Relaxed point defects in Ni7Al6Si2 (R-3m)

Each is one defect in a periodic cell, named by the atoms that it adds and removes. Nearby atoms may have rearranged, and its site needn't be the most stable one. Unless it was free, the lattice is the bulk crystal's, which may come from another functional.

One interstitial He atom (Al24HeNi28Si8), relaxed in r2SCAN with the lattice free:
61
Lattice="-4.0177 -6.9589 0 0 13.9177 0 0 -18.557 -12.9939" pbc="T T T"
Si -2.009 -17.397 -12.235
Si -3.972 -13.891 -12.237
Si -0.046 -13.891 -12.237
Si -2.009 -10.491 -12.237
Ni -2.009 -19.706 -11.497
Ni -4.008 -16.243 -11.497
Ni -0.009 -16.243 -11.497
Ni -2.009 -12.758 -11.495
Al -4.014 -18.555 -10.645
Al -2.009 -15.082 -10.645
Al -2.009 -8.119 -10.594
Al -0.004 -4.637 -10.645
Ni -2.009 -17.397 -9.921
Ni -4.016 -13.917 -9.939
Ni -0.002 -13.917 -9.939
Ni -2.009 -10.44 -9.939
Al -2.009 -12.758 -8.969
Al -4.016 -9.277 -8.971
Al -0.002 -9.277 -8.971
Al -2.009 -5.802 -8.971
Ni -4.016 -18.556 -8.148
Ni -2.009 -15.08 -8.148
Ni -2.009 -8.119 -8.118
Ni -0.002 -4.638 -8.148
Al -4.016 -13.917 -7.344
Al -2.009 -10.441 -7.344
Al -2.009 -3.479 -7.349
Al -0.002 0.001 -7.344
Ni -2.009 -12.758 -6.497
Ni 0 -9.278 -6.497
Ni -2.009 -5.799 -6.497
Ni 0 -2.32 -6.497
Al -4.016 -11.599 -5.65
Al -2.009 -8.119 -5.645
Al -2.009 -1.157 -5.65
Al -0.002 2.318 -5.65
Ni -2.009 -3.479 -4.876
Ni -4.016 -6.96 -4.846
Ni -2.009 3.482 -4.846
Ni -0.002 6.958 -4.846
Al -2.009 -5.797 -4.023
Al -4.016 -2.321 -4.023
Al -0.002 -2.321 -4.023
Al -2.009 1.16 -4.025
Ni -2.009 -1.158 -3.055
Ni -4.016 2.319 -3.055
Ni -0.002 2.319 -3.055
Ni -2.009 5.799 -3.073
Al -2.009 -3.479 -2.4
Al -4.014 -6.961 -2.349
Al -2.009 3.484 -2.349
Al -0.004 6.957 -2.349
Ni -2.009 1.16 -1.499
Ni -4.008 4.645 -1.497
Ni -0.009 4.645 -1.497
Ni -2.009 8.108 -1.497
Si -2.009 -1.107 -0.757
Si -3.972 2.293 -0.757
Si -0.046 2.293 -0.757
Si -2.009 5.799 -0.759
He -2.009 -3.479 0
